Relaxed structures from a DFT study of the asymmetric 46.4° grain boundary (12 -11 5)/(16 -3 -5) (Σ29) in L12 Al3Sc

They can include metastable forms and reference structures, such as a clean host or a free molecule. Learned potentials proposed many of the starting structures, and made any amorphous part.

A form of the boundary (402 Al and 134 Sc atoms), relaxed in r2SCAN:
536
Lattice="12.2598 0 0.0034 -5.4488 23.1975 0.0163 3.9458 -11.0675 32.971" pbc="T T T"
Sc 6.13 0 0
Al 4.069 2.025 0.071
Sc 2.032 4.061 0.225
Al 1.366 13.638 0.156
Al 0.003 6.107 0.341
Al -0.69 15.698 0.305
Al -2.729 17.731 0.406
Sc 10.232 8.15 0.458
Al 7.5 19.774 0.486
Al 8.177 10.193 0.57
Al 5.456 21.816 0.626
Al 8.862 0.642 0.731
Sc 6.122 12.235 0.725
Al 6.81 2.671 0.794
Al 4.755 4.702 0.892
Al 4.085 14.274 0.851
Sc 2.044 16.318 1.019
Al 2.722 6.742 1.05
Al 0.7 8.801 1.185
Al 0.005 18.37 1.152
Al -1.354 10.848 1.282
Sc -2.04 20.401 1.253
Al -4.089 22.452 1.347
Al 8.853 12.897 1.441
Sc 11.577 1.29 1.493
Al 9.537 3.322 1.54
Sc 7.497 5.356 1.604
Al 6.811 14.92 1.576
Al 5.441 7.382 1.708
Al 4.764 16.959 1.694
Sc 3.419 9.429 1.91
Al 2.737 19 1.862
Al 1.376 11.477 2.047
Al 0.703 21.041 1.989
Al 4.078 -0.134 2.066
Al 2.013 1.929 2.211
Sc -0.679 13.543 2.151
Al 0.004 3.955 2.318
Al -2.734 15.573 2.323
Al 10.228 6.01 2.371
Al 8.188 8.047 2.426
Sc 7.497 17.622 2.425
Al 6.148 10.087 2.599
Al 5.447 19.652 2.551
Al 6.807 0.502 2.754
Sc 4.744 2.531 2.818
Al 4.077 12.085 2.776
Sc 3.432 21.693 2.767
Al 2.029 14.135 2.931
Al 2.696 4.576 3.041
Sc 0.681 6.645 3.119
Al -0.011 16.203 3.07
Al -1.314 8.733 3.206
Al -2.041 18.245 3.208
Sc 8.88 10.755 3.311
Al -4.067 20.307 3.291
Al 11.581 -0.828 3.466
Al 9.53 1.195 3.533
Al 6.833 12.733 3.482
Al 7.485 3.207 3.551
Al 5.393 5.232 3.586
Sc 4.75 14.73 3.573
Al 3.388 7.221 3.778
Al 2.699 16.777 3.815
Sc 0.683 18.838 3.944
Al 1.414 9.305 3.973
Al -0.653 11.379 3.963
Al -1.317 20.935 4.05
Sc 2.008 -0.193 4.171
Al -2.702 13.407 4.181
Sc 10.197 3.895 4.311
Al 7.487 15.415 4.337
Al -0.068 1.821 4.391
Al 8.246 5.945 4.372
Sc 6.127 7.917 4.362
Al 5.4 17.428 4.388
Al 3.4 19.421 4.606
Al 4.122 9.945 4.707
Al 4.741 0.374 4.839
Al 1.414 21.486 4.802
Sc 1.972 11.957 4.886
Al 0.04 14.111 4.914
Al 2.666 2.439 5.037
Al 8.967 8.572 5.06
Sc -2.084 16.047 5.144
Al 0.63 4.529 5.166
Al 10.896 6.625 5.167
Al -4.038 18.161 5.249
Al 6.875 10.515 5.342
Sc 6.154 20.199 5.263
Al 5.415 3.064 5.432
Sc 7.454 1.007 5.46
Al 4.805 12.464 5.56
Al 2.686 14.563 5.716
Al 9.563 -0.963 5.841
Sc 3.373 5.075 5.945
Al 1.352 7.179 5.924
Sc -0.579 9.422 6
Al 0.607 16.63 5.991
Al -1.349 18.743 6.008
Al -3.236 20.86 6.013
Al 6.286 5.721 6.126
Sc 7.564 13.174 6.248
Al 5.432 15.14 6.184
Al 8.064 3.694 6.322
Al 3.983 7.805 6.352
Al 10.121 1.843 6.491
Al -1.019 12.24 6.505
Al 12.263 -0.415 6.611
Sc 3.354 17.078 6.69
Al 1.393 19.218 6.759
Sc 4.954 -1.715 6.943
Al 7.215 8.147 6.927
Al 2.252 9.729 6.851
Al 6.153 17.751 6.934
Al 9.13 10.676 7.014
Al 2.697 0.304 7.099
Al 10.463 4.799 7.071
Al 8.039 15.937 7.098
Sc 0.597 2.433 7.225
Al 4.044 19.706 7.181
Al 5.299 1.092 7.498
Al 9.921 7.88 7.497
Al 2.856 12.434 7.597
Sc 5.176 10.076 7.664
Al 7.384 19.928 7.749
Al -2.321 14.145 7.813
Al 7.797 -1.672 7.939
Sc 0.588 14.316 7.894
Sc 5.597 3.857 7.993
Al 0.773 5.308 8.035
Al -1.761 16.836 8.003
Al 5.269 6.686 8.259
Al 5.432 12.851 8.297
Sc 8.06 1.066 8.424
Al 0.535 8.128 8.359
Al 0.525 11.126 8.421
Al -2.267 19.733 8.416
Al 3.288 2.403 8.776
Sc 5.568 15.63 8.79
Al 0.833 17.091 8.909
Sc 10.768 -1.855 9.012
Al 8.164 3.755 8.974
Sc 8.052 6.483 8.969
Al 3.263 5.163 9.121
Al 7.936 9.48 9.137
Al 10.84 0.952 9.178
Al 3.248 8.169 9.237
Al 5.2 18.388 9.175
Sc 8.09 12.396 9.294
Al 0.492 19.809 9.287
Al 5.963 -0.576 9.639
Sc 10.882 3.727 9.611
Al 3.328 10.934 9.669
Al 3.348 14.002 9.744
Al 8.163 15.248 9.707
Sc 8.066 18.073 9.737
Al 10.829 6.581 9.762
Sc -1.518 9.512 9.852
Al -1.389 12.441 10.029
Al 3.271 16.799 10.044
Al 1.249 -2.133 10.051
Sc 1.292 0.758 10.085
Al 6.055 2.205 10.068
Al 3.198 19.736 10.248
Al 1.317 3.644 10.366
Al 6.08 5.095 10.368
Al 6.032 8.041 10.438
Sc -1.374 15.293 10.44
Al 5.999 10.904 10.517
Al 8.745 -0.658 10.578
Al -1.414 18.16 10.629
Sc 1.284 6.567 10.691
Al 1.249 9.459 10.856
Al 6.071 13.79 10.868
Sc 3.97 -2.166 10.955
Al 8.851 2.136 10.963
Sc 1.295 12.367 11.034
Al 3.98 0.705 11.199
Al 8.847 5.064 11.235
Al 6.084 16.7 11.232
Al 8.777 7.933 11.343
Al 1.324 15.247 11.256
Al 11.537 -3.574 11.392
Al 11.513 -0.732 11.535
Sc 4.002 3.571 11.476
Al 8.794 10.823 11.537
Al 4.002 6.472 11.673
Sc 1.276 18.136 11.653
Al 11.551 2.097 11.81
Al 8.845 13.661 11.801
Al 6.702 -2.228 11.917
Sc 3.991 9.352 11.91
Al 11.552 4.985 12.062
Al 3.997 12.255 12.088
Al 8.828 16.594 12.062
Sc 6.751 0.599 12.227
Al -0.759 7.89 12.235
Al 1.967 -3.741 12.269
Al -0.744 10.773 12.421
Sc 4.016 15.138 12.382
Al 1.959 -0.834 12.492
Al 6.76 3.484 12.517
Al 4.008 18.035 12.612
Al 1.968 2.018 12.734
Sc 6.747 6.39 12.728
Al -0.719 13.626 12.675
Sc 9.453 -2.289 12.878
Al 6.739 9.28 12.877
Al 1.985 4.914 12.997
Al -0.718 16.526 12.951
Sc 6.741 12.149 13.094
Al 4.688 -3.797 13.228
Al 9.483 0.552 13.18
Al 1.959 7.811 13.204
Sc 9.506 3.426 13.442
Al 1.954 10.701 13.409
Al 6.762 15.032 13.387
Al 4.683 -0.933 13.496
Al 1.972 13.565 13.643
Sc 6.746 17.935 13.648
Al 4.687 1.928 13.748
Al 9.485 6.321 13.652
Sc 9.471 9.201 13.823
Al 12.19 -2.388 13.854
Al 1.985 16.455 13.927
Al 4.692 4.829 13.996
Sc 12.201 0.474 14.102
Al 9.482 12.073 14.055
Al 7.425 -3.868 14.201
Al 4.688 7.718 14.202
Al -0.05 3.347 14.344
Sc -2.755 14.95 14.309
Al 4.694 10.608 14.409
Al 7.422 -1.013 14.48
Sc -0.057 6.239 14.56
Al -2.781 17.836 14.562
Al 7.433 1.862 14.742
Al -0.068 9.132 14.75
Al 4.701 13.483 14.657
Sc 2.649 -2.486 14.806
Al 4.698 16.37 14.93
Al 7.433 4.742 14.978
Sc -0.065 12.007 15.001
Al 2.653 0.388 15.058
Al 10.136 -3.956 15.18
Al 7.43 7.649 15.182
Al -0.05 14.878 15.249
Sc 2.656 3.263 15.293
Al 10.147 -1.083 15.438
Al 7.427 10.521 15.388
Al 2.656 6.156 15.511
Sc -0.062 17.755 15.505
Al 7.433 13.404 15.633
Al 10.16 1.783 15.698
Sc 2.646 9.049 15.724
Al 5.377 -2.567 15.78
Al 10.16 4.676 15.924
Al 7.43 16.27 15.892
Sc 5.379 0.31 16.039
Al 2.655 11.929 15.955
Al 12.864 -4.033 16.147
Al 10.152 7.564 16.124
Sc 2.66 14.798 16.217
Al 5.386 3.188 16.273
Al 10.149 10.445 16.341
Al 12.87 -1.16 16.389
Al 8.107 -5.521 16.489
Sc 5.383 6.078 16.489
Al 0.617 1.711 16.638
Al -2.104 13.315 16.589
Al 5.38 8.967 16.705
Sc 8.106 -2.643 16.762
Al -2.098 16.188 16.832
Al 0.614 4.591 16.854
Sc 5.387 11.846 16.939
Al 8.111 0.226 17.023
Al 3.336 -4.115 17.086
Al 0.606 7.48 17.055
Al 5.389 14.722 17.198
Al 3.333 -1.249 17.346
Sc 8.12 3.107 17.254
Al 0.606 10.372 17.28
Sc 10.828 -5.6 17.473
Al 8.11 5.999 17.467
Al 0.619 13.238 17.541
Al 3.339 1.634 17.59
Al 10.816 -2.723 17.73
Sc 8.11 8.892 17.685
Al 3.336 4.507 17.797
Al 0.63 16.111 17.798
Al 8.113 11.768 17.921
Al 6.068 -4.215 18.049
Sc 10.831 0.149 17.977
Al 3.333 7.414 18
Al 10.834 3.024 18.228
Al 3.334 10.293 18.237
Sc 8.117 14.641 18.172
Al 6.065 -1.327 18.322
Al 13.547 -5.681 18.416
Sc 10.823 5.917 18.418
Al 3.344 13.168 18.498
Al 6.073 1.547 18.569
Al 10.816 8.808 18.634
Sc 13.521 -2.795 18.67
Al 6.078 4.437 18.776
Al 3.341 16.023 18.777
Al 1.284 0.082 18.924
Sc -1.435 11.681 18.877
Al 6.074 7.327 18.982
Al 8.781 -4.3 19.051
Al -1.424 14.544 19.124
Sc 1.295 2.954 19.156
Al 6.079 10.227 19.23
Sc 4.02 -5.779 19.33
Al 8.794 -1.41 19.335
Al 1.281 5.834 19.326
Sc 1.26 8.729 19.537
Al 6.083 13.089 19.482
Al 4.004 -2.877 19.592
Al 8.812 1.454 19.57
Al 8.807 4.345 19.774
Al 1.284 11.603 19.799
Al 6.078 15.953 19.75
Sc 4.025 0.006 19.884
Al 11.484 -4.37 20.027
Al 8.781 7.241 19.981
Al 4.027 2.875 20.102
Sc 1.314 14.444 20.1
Al 8.798 10.137 20.244
Al 11.485 -1.471 20.304
Sc 4.019 5.765 20.251
Al 6.759 -5.879 20.366
Al 4.006 8.671 20.461
Al 8.807 12.99 20.487
Sc 6.75 -2.982 20.596
Al 11.51 1.383 20.558
Al 11.525 4.265 20.743
Al 8.799 15.896 20.71
Sc 4.015 11.556 20.752
Al 1.938 -4.439 20.916
Al 6.769 -0.099 20.89
Al -0.786 7.17 20.917
Sc 6.775 2.803 21.068
Al 4.064 14.383 21.061
Al 1.921 -1.506 21.177
Al -0.785 10.058 21.168
Sc 9.49 -5.98 21.326
Al 6.764 5.683 21.305
Al 1.972 1.332 21.441
Al -0.747 12.888 21.443
Sc 6.764 8.585 21.502
Al 1.989 4.222 21.636
Al -0.771 15.729 21.587
Al 4.682 -4.545 21.747
Al 9.442 -3.091 21.722
Al 1.919 7.091 21.743
Al 6.786 11.451 21.779
Sc 9.471 -0.211 21.944
Al 1.915 10.019 22.015
Sc 6.796 14.321 22.023
Al 4.695 -1.634 22.111
Al 9.517 2.697 22.122
Al 12.18 -6.004 22.35
Sc 9.482 5.589 22.288
Al 2.021 12.813 22.401
Sc 12.14 -3.137 22.539
Al 4.767 1.251 22.461
Al 4.734 4.114 22.54
Al 4.686 7.06 22.611
Al 9.449 8.512 22.613
Al 7.568 -7.581 22.73
Al 7.495 -4.643 22.934
Al 12.155 -0.285 22.949
Al 4.711 9.951 22.911
Sc 9.474 11.397 22.893
Al 9.517 14.288 22.928
Sc 12.284 2.643 23.127
Sc 2.7 -5.917 23.242
Al 7.418 -1.847 23.234
Al -0.063 5.575 23.216
Al 2.603 -3.093 23.271
Al 7.438 1.221 23.309
Al 4.803 12.731 23.339
Sc -0.116 8.428 23.368
Al 10.274 -7.653 23.691
Sc 2.676 -0.24 23.684
Al 7.518 3.986 23.742
Al 5.566 -6.233 23.803
Al 2.83 2.675 23.841
Al -0.074 11.204 23.801
Al 7.503 6.993 23.857
Sc 2.714 5.672 24.009
Al 2.602 8.4 24.004
Sc -0.001 14.011 23.967
Al 9.933 -4.935 24.069
Sc 5.198 -3.475 24.188
Al 7.479 9.752 24.202
Al 13.033 -7.578 24.563
Al 10.241 1.029 24.557
Al 10.231 4.028 24.619
Sc 2.706 11.089 24.554
Al 5.334 -0.696 24.681
Al 5.497 5.47 24.719
Al 9.993 6.847 24.943
Al 12.527 -4.681 24.975
Sc 5.169 8.298 24.985
Al 2.97 13.827 25.04
Sc 10.178 -2.161 25.085
Al 3.382 -7.772 25.229
Al 13.087 -1.99 25.165
Sc 5.59 2.079 25.314
Al 7.91 -0.278 25.382
Al 0.845 4.275 25.482
Al 5.467 11.063 25.481
Al 6.722 -7.55 25.798
Sc 10.169 9.722 25.753
Al 2.727 -3.781 25.88
Al 0.303 7.356 25.908
Al 8.069 11.851 25.879
Al 4.613 -5.596 26.045
Al 1.636 1.479 25.964
Sc 5.812 13.87 26.035
Al 8.514 2.426 26.128
Al 3.551 4.009 26.051
Al 9.373 -7.062 26.219
Sc 7.412 -4.922 26.288
Al -1.497 12.57 26.367
Al 11.785 -0.085 26.474
Al 0.645 10.313 26.487
Al 6.783 4.35 26.626
Sc 3.202 -1.019 26.731
Al 2.702 8.461 26.657
Al 5.334 -2.985 26.795
Al 4.48 6.434 26.852
Al 14.002 -8.705 26.965
Al 12.115 -6.588 26.971
Al 10.159 -4.475 26.988
Sc 11.345 2.733 26.979
Sc 7.393 7.08 27.034
Al 9.414 4.977 27.055
Al 1.203 13.118 27.137
Al 8.08 -2.408 27.263
Al 5.961 -0.308 27.418
Al 5.351 9.092 27.546
Sc 3.312 11.148 27.518
Al 3.891 1.641 27.637
Sc 4.612 -8.044 27.715
Al 2.544 -6.006 27.726
Sc 12.85 -3.891 27.834
Al -0.13 5.53 27.812
Al 10.136 7.626 27.812
Al 1.799 3.583 27.918
Al 8.1 9.717 27.941
Al 10.726 -1.956 28.064
Sc 8.794 0.199 28.092
Al 6.025 11.781 28.139
Al 9.352 -9.331 28.176
Al 6.644 2.211 28.271
Al 7.366 -7.266 28.373
Al 5.366 -5.273 28.591
Al 3.279 -3.259 28.642
Sc 4.639 4.239 28.616
Al 2.52 6.21 28.606
Al 10.835 10.335 28.588
Sc 0.569 8.261 28.668
Al 13.468 -1.252 28.797
Sc 8.758 12.348 28.808
Al 12.083 -8.779 28.928
Sc 10.083 -6.682 29.034
Al 11.419 0.776 29.015
Al 9.352 2.85 29.006
Al 8.067 -4.622 29.164
Al 7.378 4.935 29.201
Sc 6.016 -2.575 29.405
Al 5.373 6.923 29.392
Al 3.281 8.948 29.427
Al 1.236 10.96 29.445
Al 3.933 -0.578 29.496
Al -0.815 12.983 29.512
Al 14.833 -8.152 29.688
Sc 1.887 1.4 29.667
Al 12.807 -6.09 29.771
Al 12.08 3.423 29.772
Al 10.777 -4.048 29.908
Sc 10.085 5.51 29.859
Al 8.07 7.579 29.937
Al 8.737 -1.98 30.047
Sc 7.334 -9.538 30.211
Al 6.689 0.07 30.202
Sc 6.022 9.624 30.16
Al 3.959 11.653 30.224
Al 5.319 -7.497 30.427
Al 4.618 2.068 30.38
Sc 3.269 -5.467 30.554
Al 2.578 4.109 30.553
Al 0.538 6.145 30.608
Al 13.5 -3.418 30.656
Al 10.762 8.2 30.661
Sc 11.445 -1.388 30.827
Al 8.753 10.227 30.768
Al 9.39 0.678 30.931
Al 6.688 12.289 30.912
Al 10.063 -8.885 30.99
Al 8.029 -6.844 31.116
Sc 7.347 2.727 31.068
Al 6.002 -4.803 31.285
Al 5.325 4.773 31.271
Al 3.955 -2.765 31.403
Sc 3.269 6.799 31.374
Al 1.229 8.834 31.439
Al 1.913 -0.741 31.537
Sc -0.811 10.865 31.485
Al 14.855 -10.296 31.632
Sc 12.806 -8.246 31.725
Al 12.12 1.308 31.696
Al 10.761 -6.215 31.826
Al 10.067 3.355 31.794
Al 8.044 5.413 31.928
Sc 8.722 -4.162 31.959
Al 6.681 -2.119 32.128
Al 6.011 7.453 32.087
Al 3.956 9.484 32.184
Al 1.904 11.513 32.247
Sc 4.644 -0.08 32.254
Al 5.31 -9.66 32.352
Al 2.589 1.963 32.409
Al 3.266 -7.619 32.492
Sc 0.534 4.005 32.52
Al 13.495 -5.575 32.572
Al 10.763 6.048 32.637
Al 11.456 -3.543 32.673
Al 9.4 -1.483 32.823
Sc 8.734 8.094 32.753
Al 6.697 10.131 32.908
Al 7.351 0.531 32.971
